Relaxed structures from a DFT study of interstitial Mo at the Lomer edge dislocation in Si (Fd-3m)

They can include metastable forms and reference structures, such as a clean host or a free molecule. Learned potentials proposed many of the starting structures, and made any amorphous part.

The defect in the dipole's cell (MoSi560, charge +1, net moment 1 μB), relaxed in r2SCAN:
561
Lattice="19.118 -19.3038 -1.9265 19.1181 19.3038 1.9234 0 0 15.3992" pbc="T T T"
Si 19.2 -17.248 -0.003
Si 21.217 -15.866 -0.003
Si 17.391 -15.84 -0.003
Si 15.897 -11.677 -0.002
Si 19.629 -11.739 -0.002
Si 23.47 -11.732 -0.003
Si 12.125 -11.559 0.001
Si 25.449 -10.368 -0.003
Si 14.05 -10.295 0
Si 17.786 -10.317 -0.002
Si 21.552 -10.345 -0.003
Si 8.272 -6.473 0
Si 12.113 -6.473 -0.002
Si 15.824 -6.309 -0.002
Si 19.526 -6.198 -0.005
Si 23.4 -6.165 -0.001
Si 27.355 -6.037 -0.004
Si 31.277 -6.035 -0.004
Si 10.193 -5.239 -0.001
Si 6.49 -5.023 -0.001
Si 13.896 -5.023 -0.002
Si 17.577 -4.815 -0.003
Si 21.392 -4.814 -0.01
Si 25.296 -4.74 -0.002
Si 33.337 -4.737 -0.003
Si 29.316 -4.574 -0.003
Si 9.002 -1.245 -0.001
Si 11.383 -1.245 -0.001
Si 5.412 -0.766 0
Si 14.973 -0.764 -0.002
Si 1.543 -0.71 0
Si 18.846 -0.706 -0.002
Si 22.721 -0.664 -0.01
Si 35.911 -0.668 -0.004
Si 26.653 -0.566 -0.014
Si 31.978 -0.547 -0.005
Si 18.853 -18.591 1.923
Si 17.581 -14.485 1.923
Si 21.396 -14.496 1.922
Si 19.533 -13.106 1.922
Si 23.396 -13.135 1.922
Si 15.83 -12.99 1.923
Si 10.194 -9.011 1.924
Si 14.05 -9.009 1.923
Si 17.784 -8.982 1.923
Si 21.552 -8.954 1.922
Si 25.451 -8.933 1.922
Si 29.313 -8.926 1.922
Si 8.262 -7.747 1.925
Si 12.126 -7.747 1.924
Si 15.894 -7.622 1.923
Si 19.629 -7.561 1.922
Si 23.471 -7.568 1.922
Si 27.378 -7.482 1.922
Si 10.193 -3.993 1.924
Si 6.582 -3.723 1.924
Si 13.803 -3.723 1.923
Si 17.386 -3.458 1.922
Si 21.206 -3.449 1.913
Si 25.184 -3.339 1.925
Si 33.467 -3.339 1.923
Si 29.32 -3.106 1.917
Si 8.504 -2.478 1.923
Si 11.881 -2.478 1.924
Si 4.987 -2.099 1.925
Si 15.398 -2.097 1.923
Si 23.063 -2.05 1.89
Si 19.195 -2.049 1.922
Si 35.573 -2.019 1.922
Si 27.073 -1.873 1.925
Si 31.572 -1.891 1.92
Si 7.939 1.895 1.924
Si 12.447 1.896 1.923
Si 3.939 2.022 1.924
Si 16.45 2.025 1.921
Si 20.32 2.069 1.913
Si 24.027 2.107 1.899
Si 34.521 2.103 1.918
Si 27.648 2.422 1.862
Si 31.007 2.509 1.891
Si 10.192 3.112 1.923
Si 6.044 3.344 1.923
Si 14.341 3.345 1.923
Si 18.291 3.444 1.921
Si 22.103 3.523 1.914
Si 25.692 3.727 1.854
Si 32.935 3.74 1.911
Si 29.286 3.994 1.919
Si 8.257 7.484 1.923
Si 12.129 7.484 1.924
Si 16.033 7.573 1.923
Si 19.869 7.575 1.92
Si 23.618 7.615 1.93
Si 27.376 7.742 1.932
Si 10.193 8.928 1.924
Si 14.054 8.937 1.924
Si 17.947 8.966 1.922
Si 21.725 8.98 1.926
Si 25.455 9.007 1.927
Si 29.311 9.007 1.927
Si 23.68 12.994 1.923
Si 16.111 13.14 1.924
Si 19.977 13.109 1.924
Si 18.113 14.498 1.923
Si 21.928 14.487 1.923
Si 19.2 -17.249 3.848
Si 21.217 -15.866 3.847
Si 17.391 -15.84 3.848
Si 15.896 -11.678 3.848
Si 19.63 -11.739 3.847
Si 23.47 -11.732 3.847
Si 12.125 -11.559 3.847
Si 25.45 -10.368 3.847
Si 14.05 -10.295 3.847
Si 17.786 -10.317 3.847
Si 21.552 -10.345 3.847
Si 8.272 -6.473 3.85
Si 12.113 -6.473 3.849
Si 15.825 -6.309 3.848
Si 19.529 -6.193 3.847
Si 23.4 -6.165 3.846
Si 27.357 -6.033 3.846
Si 31.276 -6.031 3.847
Si 10.193 -5.239 3.849
Si 6.49 -5.023 3.849
Si 13.897 -5.023 3.849
Si 17.578 -4.814 3.847
Si 21.397 -4.808 3.847
Si 25.294 -4.74 3.846
Si 33.338 -4.737 3.847
Si 29.316 -4.564 3.847
Si 9 -1.246 3.849
Si 11.381 -1.245 3.849
Si 5.411 -0.766 3.849
Si 14.964 -0.765 3.848
Si 22.569 -0.786 3.844
Si 1.543 -0.709 3.849
Si 18.821 -0.707 3.847
Si 35.909 -0.665 3.846
Si 26.677 -0.526 3.845
Si 31.977 -0.546 3.846
Si 7.545 0.545 3.849
Si 12.835 0.546 3.848
Si 3.605 0.668 3.849
Si 16.767 0.672 3.848
Si 20.617 0.729 3.847
Si 34.105 0.772 3.846
Si 30.595 1.302 3.845
Mo 25.948 2.245 3.844
Si 10.192 4.572 3.849
Si 6.17 4.741 3.848
Si 14.213 4.742 3.849
Si 18.102 4.811 3.848
Si 21.886 4.844 3.849
Si 25.599 5.003 3.843
Si 33.021 5.025 3.847
Si 29.311 5.229 3.847
Si 8.231 6.036 3.848
Si 12.152 6.037 3.849
Si 16.102 6.171 3.849
Si 19.948 6.218 3.849
Si 27.389 6.452 3.85
Si 31.233 6.466 3.847
Si 21.724 10.32 3.848
Si 25.456 10.295 3.848
Si 14.057 10.372 3.849
Si 17.952 10.353 3.849
Si 16.034 11.739 3.849
Si 19.878 11.741 3.848
Si 23.612 11.682 3.848
Si 12.13 11.823 3.849
Si 22.119 15.843 3.848
Si 18.294 15.868 3.849
Si 20.31 17.251 3.848
Si 24.265 0.685 3.855
Si 28.239 1.173 3.858
Si 23.666 6.288 3.85
Si 18.854 -18.592 5.773
Si 17.584 -14.485 5.773
Si 21.397 -14.496 5.772
Si 19.535 -13.106 5.772
Si 23.397 -13.135 5.771
Si 15.838 -12.984 5.776
Si 10.191 -9.016 5.772
Si 14.048 -9.011 5.772
Si 17.783 -8.982 5.772
Si 21.552 -8.954 5.771
Si 25.451 -8.933 5.771
Si 29.313 -8.925 5.771
Si 8.261 -7.749 5.774
Si 12.124 -7.75 5.773
Si 15.893 -7.623 5.772
Si 19.628 -7.561 5.772
Si 23.471 -7.568 5.771
Si 27.378 -7.482 5.771
Si 10.192 -3.993 5.774
Si 6.582 -3.723 5.774
Si 13.802 -3.723 5.774
Si 17.385 -3.458 5.772
Si 21.206 -3.448 5.779
Si 25.183 -3.339 5.768
Si 33.466 -3.338 5.77
Si 29.319 -3.105 5.776
Si 8.504 -2.478 5.774
Si 11.881 -2.478 5.774
Si 4.987 -2.099 5.774
Si 15.398 -2.097 5.773
Si 19.195 -2.049 5.773
Si 23.062 -2.048 5.801
Si 35.572 -2.018 5.771
Si 27.071 -1.872 5.768
Si 31.571 -1.89 5.773
Si 7.939 1.895 5.774
Si 12.447 1.896 5.774
Si 3.939 2.021 5.774
Si 16.449 2.024 5.775
Si 20.319 2.068 5.783
Si 24.017 2.103 5.802
Si 34.522 2.103 5.773
Si 27.656 2.418 5.839
Si 31.007 2.508 5.8
Si 10.192 3.112 5.774
Si 6.044 3.343 5.773
Si 14.341 3.345 5.774
Si 18.29 3.443 5.775
Si 22.099 3.524 5.785
Si 25.694 3.711 5.837
Si 32.936 3.739 5.783
Si 29.288 3.996 5.776
Si 8.258 7.484 5.773
Si 12.129 7.484 5.773
Si 16.033 7.573 5.774
Si 19.868 7.576 5.777
Si 23.616 7.617 5.768
Si 27.376 7.743 5.766
Si 10.193 8.928 5.773
Si 14.054 8.937 5.773
Si 17.946 8.966 5.775
Si 21.724 8.981 5.77
Si 25.455 9.008 5.77
Si 29.311 9.008 5.768
Si 23.681 12.994 5.773
Si 16.111 13.14 5.774
Si 19.977 13.108 5.773
Si 18.113 14.498 5.773
Si 21.928 14.487 5.773
Si 19.203 -17.249 7.698
Si 21.219 -15.866 7.697
Si 17.395 -15.841 7.697
Si 15.899 -11.675 7.7
Si 19.63 -11.739 7.697
Si 23.47 -11.732 7.696
Si 12.127 -11.557 7.7
Si 25.45 -10.368 7.696
Si 10.196 -10.292 7.699
Si 14.052 -10.293 7.698
Si 17.788 -10.315 7.699
Si 21.553 -10.345 7.696
Si 8.272 -6.473 7.698
Si 12.112 -6.474 7.697
Si 15.824 -6.31 7.697
Si 19.526 -6.197 7.698
Si 23.399 -6.165 7.694
Si 27.355 -6.036 7.697
Si 31.277 -6.034 7.697
Si 10.193 -5.239 7.699
Si 6.49 -5.024 7.699
Si 13.895 -5.024 7.698
Si 17.576 -4.815 7.697
Si 21.392 -4.814 7.703
Si 25.295 -4.74 7.695
Si 33.336 -4.736 7.695
Si 29.315 -4.573 7.696
Si 9.002 -1.245 7.699
Si 11.383 -1.246 7.699
Si 5.412 -0.766 7.699
Si 14.973 -0.765 7.698
Si 1.544 -0.71 7.699
Si 18.846 -0.706 7.698
Si 22.72 -0.666 7.704
Si 35.911 -0.668 7.696
Si 26.652 -0.567 7.709
Si 31.979 -0.548 7.698
Si 7.546 0.545 7.699
Si 12.839 0.545 7.699
Si 3.606 0.668 7.699
Si 16.781 0.67 7.699
Si 20.658 0.713 7.7
Si 24.535 0.762 7.7
Si 34.107 0.768 7.697
Si 28.143 1.183 7.739
Si 30.521 1.236 7.707
Si 10.192 4.573 7.698
Si 6.17 4.741 7.698
Si 14.214 4.742 7.699
Si 18.105 4.813 7.7
Si 21.904 4.844 7.717
Si 25.617 5.038 7.733
Si 33.03 5.036 7.705
Si 29.317 5.239 7.703
Si 8.231 6.036 7.698
Si 12.153 6.037 7.698
Si 16.104 6.171 7.699
Si 19.957 6.216 7.707
Si 23.673 6.314 7.698
Si 27.405 6.482 7.697
Si 31.239 6.474 7.697
Si 21.725 10.318 7.696
Si 25.456 10.292 7.696
Si 14.056 10.372 7.698
Si 17.951 10.353 7.7
Si 16.034 11.739 7.699
Si 19.879 11.741 7.697
Si 23.613 11.68 7.697
Si 12.13 11.824 7.698
Si 22.118 15.844 7.698
Si 18.294 15.868 7.697
Si 20.31 17.251 7.697
Si 18.853 -18.593 9.622
Si 17.584 -14.485 9.622
Si 21.397 -14.496 9.622
Si 19.535 -13.105 9.622
Si 23.397 -13.135 9.621
Si 15.832 -12.991 9.622
Si 10.192 -9.011 9.624
Si 14.049 -9.009 9.623
Si 17.784 -8.981 9.623
Si 21.552 -8.954 9.62
Si 25.45 -8.934 9.621
Si 29.313 -8.927 9.621
Si 8.262 -7.746 9.625
Si 12.125 -7.747 9.624
Si 15.894 -7.621 9.623
Si 19.628 -7.561 9.623
Si 23.471 -7.569 9.62
Si 27.377 -7.484 9.621
Si 10.192 -3.994 9.624
Si 6.583 -3.723 9.624
Si 13.802 -3.723 9.623
Si 17.386 -3.458 9.621
Si 21.212 -3.436 9.622
Si 25.161 -3.352 9.625
Si 33.466 -3.341 9.622
Si 29.317 -3.115 9.622
Si 8.504 -2.478 9.623
Si 11.881 -2.479 9.624
Si 4.987 -2.099 9.624
Si 15.398 -2.098 9.622
Si 19.196 -2.052 9.622
Si 23.058 -2.027 9.624
Si 35.573 -2.02 9.621
Si 27.056 -1.91 9.63
Si 31.572 -1.895 9.622
Si 7.939 1.895 9.623
Si 12.446 1.895 9.623
Si 3.94 2.021 9.624
Si 16.446 2.022 9.623
Si 20.302 2.056 9.624
Si 24.096 2.096 9.623
Si 34.528 2.101 9.622
Si 27.634 2.465 9.628
Si 31.011 2.48 9.625
Si 10.192 3.111 9.623
Si 6.045 3.343 9.623
Si 14.339 3.343 9.623
Si 18.286 3.439 9.623
Si 22.111 3.463 9.624
Si 25.708 3.7 9.632
Si 32.933 3.725 9.622
Si 29.316 3.986 9.622
Si 8.258 7.484 9.623
Si 12.129 7.484 9.623
Si 16.033 7.573 9.624
Si 19.868 7.575 9.63
Si 23.615 7.625 9.627
Si 27.379 7.75 9.629
Si 10.193 8.928 9.623
Si 14.054 8.937 9.623
Si 17.946 8.966 9.627
Si 21.721 8.984 9.623
Si 25.456 9.012 9.625
Si 23.68 12.993 9.622
Si 16.11 13.142 9.622
Si 19.977 13.108 9.622
Si 18.113 14.498 9.622
Si 21.928 14.487 9.622
Si 19.203 -17.249 11.547
Si 21.219 -15.866 11.546
Si 17.395 -15.841 11.546
Si 15.898 -11.676 11.544
Si 19.631 -11.738 11.547
Si 23.47 -11.733 11.546
Si 12.126 -11.557 11.547
Si 25.45 -10.368 11.546
Si 10.195 -10.293 11.549
Si 14.051 -10.294 11.548
Si 17.787 -10.316 11.546
Si 21.554 -10.344 11.546
Si 12.112 -6.474 11.55
Si 15.824 -6.309 11.548
Si 19.529 -6.193 11.547
Si 23.394 -6.171 11.546
Si 27.353 -6.038 11.546
Si 31.277 -6.036 11.546
Si 10.193 -5.239 11.549
Si 6.49 -5.023 11.55
Si 13.896 -5.024 11.549
Si 17.577 -4.814 11.547
Si 21.395 -4.807 11.547
Si 25.288 -4.75 11.547
Si 33.337 -4.738 11.547
Si 29.315 -4.575 11.546
Si 9.002 -1.245 11.548
Si 11.383 -1.246 11.549
Si 5.412 -0.766 11.549
Si 14.973 -0.765 11.547
Si 1.543 -0.71 11.549
Si 18.845 -0.709 11.547
Si 22.719 -0.671 11.546
Si 35.91 -0.667 11.546
Si 26.665 -0.549 11.547
Si 31.971 -0.546 11.546
Si 7.546 0.545 11.548
Si 12.839 0.545 11.548
Si 3.606 0.668 11.549
Si 16.78 0.669 11.547
Si 20.655 0.71 11.547
Si 24.529 0.761 11.548
Si 34.104 0.767 11.545
Si 28.134 1.232 11.547
Si 30.514 1.242 11.546
Si 10.193 4.572 11.548
Si 6.17 4.741 11.548
Si 14.215 4.741 11.548
Si 18.106 4.81 11.548
Si 21.921 4.818 11.548
Si 25.607 5.021 11.543
Si 33.022 5.026 11.546
Si 29.315 5.234 11.546
Si 8.232 6.036 11.548
Si 12.153 6.036 11.548
Si 16.105 6.17 11.548
Si 19.969 6.199 11.548
Si 23.678 6.306 11.548
Si 27.394 6.466 11.548
Si 31.236 6.47 11.547
Si 21.725 10.321 11.548
Si 25.456 10.298 11.548
Si 14.057 10.372 11.548
Si 17.949 10.357 11.548
Si 16.032 11.741 11.548
Si 19.878 11.742 11.548
Si 23.612 11.683 11.548
Si 12.131 11.821 11.548
Si 22.119 15.843 11.548
Si 18.295 15.867 11.548
Si 20.311 17.25 11.547
Si 8.272 -6.473 11.551
Si 18.854 -18.592 13.472
Si 17.584 -14.484 13.471
Si 21.398 -14.496 13.471
Si 19.535 -13.106 13.471
Si 23.397 -13.135 13.471
Si 15.838 -12.984 13.469
Si 10.191 -9.016 13.476
Si 14.048 -9.011 13.474
Si 17.782 -8.983 13.471
Si 21.552 -8.955 13.472
Si 25.45 -8.934 13.471
Si 29.314 -8.927 13.471
Si 12.123 -7.75 13.474
Si 8.261 -7.749 13.476
Si 15.893 -7.623 13.473
Si 19.627 -7.563 13.47
Si 23.47 -7.569 13.473
Si 27.377 -7.484 13.471
Si 10.192 -3.993 13.474
Si 6.583 -3.722 13.474
Si 13.803 -3.722 13.473
Si 17.386 -3.457 13.472
Si 21.213 -3.435 13.471
Si 25.162 -3.351 13.467
Si 33.466 -3.341 13.471
Si 29.317 -3.114 13.47
Si 8.504 -2.478 13.473
Si 11.881 -2.478 13.474
Si 4.987 -2.099 13.474
Si 15.399 -2.097 13.472
Si 19.197 -2.051 13.472
Si 23.058 -2.025 13.469
Si 35.572 -2.02 13.471
Si 27.057 -1.909 13.464
Si 31.571 -1.895 13.47
Si 7.939 1.895 13.473
Si 12.446 1.895 13.473
Si 3.94 2.021 13.473
Si 16.446 2.022 13.472
Si 20.303 2.056 13.47
Si 24.095 2.095 13.473
Si 34.528 2.1 13.469
Si 27.635 2.466 13.467
Si 31.011 2.48 13.468
Si 10.192 3.111 13.473
Si 6.045 3.343 13.473
Si 14.34 3.344 13.473
Si 18.285 3.439 13.472
Si 22.111 3.463 13.473
Si 25.709 3.699 13.453
Si 32.933 3.725 13.47
Si 29.316 3.987 13.471
Si 8.258 7.484 13.473
Si 12.13 7.484 13.473
Si 16.033 7.573 13.472
Si 19.869 7.575 13.466
Si 23.615 7.625 13.468
Si 27.379 7.749 13.467
Si 10.194 8.928 13.473
Si 14.055 8.936 13.473
Si 17.946 8.966 13.47
Si 21.721 8.984 13.473
Si 25.456 9.012 13.472
Si 23.681 12.994 13.474
Si 16.11 13.14 13.473
Si 19.978 13.108 13.474
Si 18.114 14.497 13.473
Si 21.928 14.487 13.473
Si 25.618 5.039 15.347
Si 7.546 0.545 15.398
Si 12.839 0.545 15.398
Si 3.606 0.668 15.399
Si 16.781 0.67 15.397
Si 20.659 0.714 15.395
Si 24.537 0.764 15.399
Si 34.106 0.768 15.394
Si 28.141 1.188 15.36
Si 30.519 1.237 15.386
Si 10.192 4.573 15.398
Si 6.17 4.741 15.398
Si 14.214 4.742 15.397
Si 18.105 4.812 15.395
Si 21.904 4.843 15.38
Si 33.03 5.036 15.388
Si 29.318 5.238 15.391
Si 8.231 6.036 15.398
Si 12.153 6.037 15.398
Si 16.104 6.171 15.397
Si 19.958 6.215 15.39
Si 23.674 6.313 15.398
Si 27.406 6.482 15.399
Si 31.239 6.473 15.397
Si 21.725 10.317 15.4
Si 25.456 10.291 15.4
Si 14.057 10.371 15.398
Si 17.951 10.353 15.396
Si 16.034 11.739 15.398
Si 19.879 11.74 15.399
Si 23.613 11.68 15.398
Si 12.131 11.821 15.398
Si 22.119 15.843 15.398
Si 18.295 15.868 15.398
Si 20.31 17.251 15.397
